Relaxed structures: P42/mnm CrO2(101) on P42/mnm RuO2(101)

1 cell of CrO2(101) on 1 of RuO2(101), with [010] along [010]; the film is strained by +3.1% and +1.4% in the plane and −2.5% along its normal. The learned potential PET-MAD placed the film on the substrate, for up to three pairs of terminations. DFT then relaxed up to 6 Å on each side of the interface, with the rest of the substrate held and the rest of the film rigid, and the same atoms of each slab alone.

The interface (10 Cr, 40 O and 10 Ru atoms), relaxed in r2SCAN+rVV10:
60
Lattice="4.4686 0 0 0 5.4444 0 0 0 38.4" pbc="T T F"
O 1.295 0.45 7.426
O 0.941 3.17 7.43
Ru 0.115 1.675 8.164
Ru 2.123 4.398 8.162
O 3.568 0.045 8.91
O 3.136 2.767 8.913
O 0.865 1.488 9.921
O 1.372 4.212 9.919
Ru 2.254 2.61 10.677
Ru 4.449 5.331 10.676
O 3.095 1.01 11.469
O 3.608 3.731 11.467
O 1.365 2.433 12.453
O 0.869 5.155 12.453
Ru 2.234 0.831 13.233
Ru 0 3.554 13.233
O 3.597 1.955 14.027
O 3.103 4.675 14.025
O 1.368 0.665 14.999
O 0.868 3.386 14.998
Ru 0.004 1.783 15.787
Ru 2.231 4.505 15.787
O 3.612 0.174 16.595
O 3.091 2.896 16.595
O 0.865 1.61 17.552
O 1.368 4.332 17.552
Ru 0.016 0.043 18.364
Ru 2.219 2.765 18.364
O 3.111 1.208 19.109
O 3.591 3.93 19.109
O 0.919 0.012 20.066
O 1.316 2.735 20.066
Cr 2.254 1.197 20.844
Cr 4.449 3.919 20.844
O 3.577 2.352 21.532
O 3.125 5.074 21.531
O 1.346 1.083 22.486
O 0.89 3.804 22.486
Cr 0.003 2.252 23.207
Cr 2.231 4.974 23.207
O 3.584 0.693 23.921
O 3.118 3.414 23.92
O 0.88 2.169 24.87
O 1.355 4.891 24.87
Cr 0 0.613 25.59
Cr 2.234 3.335 25.59
O 3.116 1.759 26.308
O 3.587 4.481 26.308
O 0.882 0.532 27.244
O 1.352 3.254 27.244
Cr 2.234 1.678 27.961
Cr 0 4.4 27.961
O 3.116 0.102 28.679
O 3.587 2.824 28.679
O 1.352 1.597 29.615
O 0.882 4.319 29.615
Cr 2.234 0.021 30.332
Cr 0 2.743 30.332
O 3.587 1.167 31.05
O 3.116 3.89 31.05

The strained slab of P42/mnm CrO2(101) alone (10 Cr and 20 O atoms), relaxed in r2SCAN+rVV10:
30
Lattice="4.4686 0 0 0 5.4444 0 0 0 24" pbc="T T F"
O 1.026 0.17 6.574
O 1.207 2.891 6.575
Cr 2.047 1.573 7.313
Cr 0.19 4.295 7.312
O 3.506 2.458 7.889
O 3.199 5.183 7.89
O 1.333 1.294 8.919
O 0.901 4.017 8.919
Cr 4.418 2.444 9.619
Cr 2.287 5.166 9.618
O 3.588 0.883 10.316
O 3.117 3.606 10.316
O 0.871 2.372 11.276
O 1.364 5.094 11.276
Cr 0.001 0.804 12
Cr 2.235 3.526 12
O 3.117 1.95 12.717
O 3.587 4.672 12.717
O 0.882 0.723 13.653
O 1.353 3.445 13.653
Cr 2.235 1.869 14.371
Cr 0.001 4.591 14.371
O 3.117 0.293 15.088
O 3.587 3.015 15.088
O 1.353 1.788 16.024
O 0.882 4.511 16.024
Cr 2.235 0.212 16.742
Cr 0.001 2.934 16.742
O 3.587 1.359 17.459
O 3.117 4.081 17.459
